Relaxed structures: Fm-3m PaAs(100) on Fm-3m Co(100)

2 cells of PaAs(100) on 5 of Co(100), with [010] along [01-3]; the film is strained by −4.0% and −4.0% in the plane and +1.2% along its normal. The learned potential PET-MAD placed the film on the substrate, for up to three pairs of terminations. DFT then relaxed up to 6 Å on each side of the interface, with the rest of the substrate held and the rest of the film rigid, and the same atoms of each slab alone.

The interface (8 As, 35 Co and 8 Pa atoms), relaxed in r2SCAN+rVV10:
51
Lattice="2.4765 4.953 0 -4.953 2.4765 0 0 0 35.84" pbc="T T F"
Co 0 0 7.129
Co -2.477 2.477 7.129
Co 0 2.477 7.129
Co -2.477 4.953 7.129
Co 0 4.953 7.129
Co -1.238 1.238 8.88
Co -3.715 3.715 8.88
Co -1.238 3.715 8.88
Co 1.238 3.715 8.88
Co -1.238 6.191 8.88
Co 0 0 10.632
Co -2.477 2.477 10.632
Co 0 2.477 10.632
Co -2.477 4.953 10.632
Co 0 4.953 10.632
Co -1.238 1.238 12.383
Co -3.715 3.715 12.383
Co -1.238 3.715 12.383
Co 1.238 3.715 12.383
Co -1.238 6.191 12.383
Co 0 0 14.131
Co -2.475 2.483 14.126
Co -0.007 2.477 14.126
Co -0.001 4.946 14.126
Co -2.47 4.951 14.126
Co -1.245 1.272 15.859
Co -3.68 3.721 15.859
Co -1.239 3.714 15.934
Co 1.203 3.707 15.859
Co -1.232 6.156 15.859
Co 2.476 4.952 17.432
Co -2.5 2.458 17.627
Co 0.017 2.453 17.627
Co -2.494 4.974 17.627
Co 0.022 4.969 17.627
Pa 2.475 4.95 19.723
As 1.237 2.473 19.811
As -0.001 6.189 19.811
Pa -1.239 3.712 19.912
Pa 1.235 2.474 22.707
As 2.473 4.95 22.739
Pa -0.004 6.188 22.707
As -1.242 3.712 22.824
As 1.232 2.474 25.547
As -0.006 6.188 25.547
Pa -1.242 3.71 25.739
Pa 2.473 4.948 25.739
Pa 1.229 2.46 28.321
Pa -0.01 6.175 28.321
As -1.25 3.694 28.804
As 2.465 4.933 28.804

The strained slab of Fm-3m PaAs(100) alone (8 As and 8 Pa atoms), relaxed in r2SCAN+rVV10:
16
Lattice="2.4765 4.953 0 -4.953 2.4765 0 0 0 22.4" pbc="T T F"
As 1.231 2.463 6.552
As -0.007 6.178 6.552
Pa -1.246 3.701 7.072
Pa 2.469 4.939 7.072
Pa 1.233 2.469 9.626
Pa -0.004 6.183 9.626
As -1.243 3.707 9.895
As 2.472 4.945 9.895
As 1.231 2.477 12.557
As -0.007 6.192 12.557
Pa -1.243 3.714 12.748
Pa 2.472 4.952 12.748
Pa 1.228 2.464 15.33
Pa -0.01 6.178 15.33
As -1.251 3.698 15.813
As 2.464 4.936 15.813
